Relaxed surfaces of Ti4O (R-3)

Miller indices refer to the conventional cell with roughly a = 5.1 Å, c = 28.4 Å. A slab's termination, or an adsorbate's site, needn't be the most stable one. Unless it was free, the lattice is the bulk crystal's, which may come from another functional.

A (11-26) slab (24 O and 96 Ti atoms), relaxed in r2SCAN:
120
Lattice="11.1765 0 0 -4.6865 17.097 0 0 0 23.708" pbc="T T F"
O 6.475 17.073 7.466
Ti 4.82 16.494 8.231
O 0.444 6.261 8.311
O 6.035 6.256 8.302
O -1.855 14.767 8.268
O 3.669 14.77 8.271
Ti 3.12 2.367 8.383
Ti 2.263 5.226 8.441
Ti 7.786 5.187 8.404
Ti 1.455 8.065 8.449
Ti 0.761 10.896 8.374
Ti 6.338 10.891 8.352
Ti -0.07 13.728 8.415
Ti 5.444 13.749 8.448
Ti -0.826 16.582 8.423
Ti 8.646 2.276 8.481
Ti 7.055 8.074 8.462
Ti -3.64 15.815 8.521
Ti 0.223 1.496 8.631
Ti 5.76 1.606 8.696
Ti -0.612 4.563 8.713
Ti -2.17 10.126 8.686
Ti 3.419 10.123 8.692
Ti 2.652 13.016 8.737
Ti -2.914 13.061 8.717
Ti 4.988 4.501 8.795
Ti -1.376 7.23 8.814
Ti 4.242 7.205 8.786
Ti 1.905 15.753 8.797
O 8.834 3.952 9.609
O 6.497 12.514 9.604
Ti 2.259 0.626 10.48
Ti 7.786 0.631 10.546
Ti 1.536 3.444 10.509
Ti 7.045 3.43 10.53
Ti 0.731 6.307 10.543
Ti 6.297 6.368 10.512
Ti -0.832 12.005 10.531
Ti 4.72 11.961 10.53
Ti -1.607 14.862 10.504
Ti 3.932 14.871 10.49
Ti 5.463 9.146 10.581
Ti -0.073 9.2 10.568
O 6.01 1.646 10.735
O 0.465 1.667 10.677
O -1.878 10.207 10.722
O 3.677 10.183 10.734
Ti 4.214 2.667 10.891
Ti 9.868 2.714 10.887
Ti 9.055 5.5 10.936
Ti 2.625 8.398 10.922
Ti 1.878 11.215 10.874
Ti 7.516 11.253 10.864
Ti 1.098 14.052 10.921
Ti 6.735 14.082 10.926
Ti 0.284 16.962 10.923
Ti 5.885 16.994 10.876
Ti 3.43 5.539 10.965
Ti 8.242 8.453 10.972
O 4.154 16.454 11.806
O 6.483 7.907 11.902
Ti 0.716 1.725 12.743
Ti 2.395 15.908 12.735
Ti 6.269 1.764 12.771
Ti -0.067 4.597 12.817
Ti 5.455 4.55 12.821
Ti -0.823 7.399 12.785
Ti 4.752 7.367 12.832
Ti -1.638 10.309 12.787
Ti 3.902 10.279 12.781
Ti -2.418 13.146 12.834
Ti 3.121 13.108 12.844
Ti -3.165 15.963 12.786
O 3.682 5.597 13.031
O 9.314 5.618 12.973
O 1.338 14.154 12.986
O 6.96 14.178 12.974
Ti -0.467 15.161 13.14
Ti 5.174 15.215 13.127
Ti 9.026 0.896 13.196
Ti 3.416 0.957 13.165
Ti 2.611 3.82 13.199
Ti 8.278 3.833 13.178
Ti 1.888 6.638 13.228
Ti 7.538 6.633 13.162
Ti 1.067 9.499 13.204
Ti 6.704 9.49 13.218
Ti 0.292 12.356 13.177
Ti 5.916 12.4 13.178
O 6.489 3.312 14.099
O 4.139 11.847 14.104
Ti 5.523 0.034 14.894
Ti 11.081 0.058 14.922
Ti 10.335 2.763 14.912
Ti 8.732 8.608 14.911
Ti 4.759 2.701 14.995
Ti 9.564 5.658 15.012
Ti 2.374 11.3 14.991
Ti 7.985 11.345 14.971
Ti 1.63 14.235 15.022
Ti 7.218 14.238 15.016
Ti 3.924 5.768 15.077
Ti 6.677 4.987 15.227
Ti 3.1 8.546 15.187
Ti 3.582 16.287 15.245
Ti 1.884 2.038 15.267
Ti 7.537 2.077 15.304
Ti 1.027 4.897 15.325
Ti 0.286 7.779 15.285
Ti -0.47 10.633 15.293
Ti 5.192 10.612 15.26
Ti -1.301 13.465 15.334
Ti -1.995 16.296 15.259
O 3.703 1.003 15.397
O 9.289 1.008 15.406
O 1.315 9.594 15.44
O 6.968 9.591 15.437
Ti 4.298 13.47 15.356
Ti 5.817 7.867 15.477
O 4.162 7.288 16.242

A (11-26) slab with CO added as an adsorbate (1 C, 25 O and 96 Ti atoms), relaxed in r2SCAN with the first 61 atoms held:
122
Lattice="11.1765 0 0 -4.6865 17.097 0 0 0 23.708" pbc="T T F"
O 6.475 17.073 6.216
O -1.855 14.767 7.018
O 3.669 14.77 7.021
Ti 4.82 16.494 6.981
Ti 3.12 2.367 7.133
O 0.444 6.261 7.061
O 6.035 6.256 7.052
Ti 0.761 10.896 7.124
Ti 6.338 10.891 7.102
Ti 8.646 2.276 7.231
Ti 2.263 5.226 7.191
Ti 7.786 5.187 7.154
Ti 1.455 8.065 7.199
Ti 7.055 8.074 7.213
Ti -0.07 13.728 7.165
Ti 5.444 13.749 7.198
Ti -0.826 16.582 7.173
Ti -3.64 15.815 7.271
Ti 0.223 1.496 7.381
Ti 5.76 1.606 7.446
Ti -2.17 10.126 7.436
Ti 3.419 10.123 7.442
Ti 4.988 4.501 7.545
Ti -0.612 4.563 7.463
Ti 4.242 7.205 7.536
Ti 2.652 13.016 7.487
Ti -2.914 13.061 7.467
Ti 1.905 15.753 7.547
Ti -1.376 7.23 7.564
O 8.834 3.952 8.359
O 6.497 12.514 8.354
Ti 2.259 0.626 9.23
Ti 3.932 14.871 9.24
Ti 7.786 0.631 9.296
Ti 1.536 3.444 9.259
Ti 7.045 3.43 9.28
Ti 0.731 6.307 9.293
Ti 6.297 6.368 9.262
Ti 5.463 9.146 9.331
Ti -0.073 9.2 9.318
Ti -0.832 12.005 9.281
Ti 4.72 11.961 9.28
Ti -1.607 14.862 9.254
O 0.465 1.667 9.427
O 6.01 1.646 9.485
O -1.878 10.207 9.472
O 3.677 10.183 9.484
Ti 4.214 2.667 9.641
Ti 9.868 2.714 9.637
Ti 1.878 11.215 9.624
Ti 7.516 11.253 9.614
Ti 5.885 16.994 9.626
Ti 3.43 5.539 9.715
Ti 9.055 5.5 9.686
Ti 2.625 8.398 9.672
Ti 8.242 8.453 9.722
Ti 1.098 14.052 9.671
Ti 6.735 14.082 9.676
Ti 0.284 16.962 9.673
O 4.154 16.454 10.556
O 6.483 7.907 10.652
Ti 0.719 1.714 11.49
Ti 6.257 1.752 11.511
Ti -0.8 7.39 11.533
Ti 4.737 7.355 11.54
Ti -1.639 10.318 11.537
Ti 3.902 10.294 11.528
Ti 2.395 15.913 11.492
Ti -3.16 15.964 11.531
Ti 5.479 4.55 11.576
Ti -0.071 4.61 11.603
Ti 3.113 13.122 11.585
Ti -2.413 13.157 11.573
O 1.335 14.162 11.735
O 6.965 14.186 11.719
O 3.7 5.588 11.761
O 9.301 5.631 11.764
Ti 9.039 0.889 11.94
Ti 3.416 0.954 11.913
Ti 8.283 3.818 11.934
Ti 1.069 9.501 11.948
Ti 0.292 12.359 11.928
Ti 5.91 12.419 11.918
Ti -0.466 15.165 11.885
Ti 5.181 15.221 11.867
Ti 2.618 3.821 11.95
Ti 1.915 6.641 11.972
Ti 7.507 6.66 11.993
Ti 6.665 9.503 11.962
O 4.126 11.878 12.831
O 6.48 3.28 12.856
Ti 10.354 2.716 13.648
Ti 5.513 0.02 13.66
Ti 11.092 0.04 13.672
Ti 4.743 2.689 13.74
Ti 8.712 8.615 13.673
Ti 2.381 11.308 13.735
Ti 8.006 11.371 13.691
Ti 9.512 5.704 13.841
Ti 3.932 5.762 13.8
Ti 1.625 14.225 13.772
Ti 7.214 14.228 13.761
Ti 3.138 8.556 13.882
Ti 1.878 2.027 14.022
Ti 7.513 1.977 14.022
Ti 0.34 7.749 13.995
Ti -0.441 10.628 14.049
Ti 5.201 10.7 13.999
Ti -1.999 16.286 14.008
Ti 3.6 16.252 13.989
O 3.692 0.991 14.149
Ti 1.066 4.9 14.061
Ti 6.774 4.851 14.086
Ti -1.294 13.473 14.084
Ti 4.297 13.482 14.114
O 9.294 0.982 14.155
Ti 5.937 7.895 14.233
O 1.346 9.585 14.178
O 6.935 9.67 14.172
C 7.689 6.817 14.266
O 4.236 7.285 14.92
O 8.085 5.778 15.204
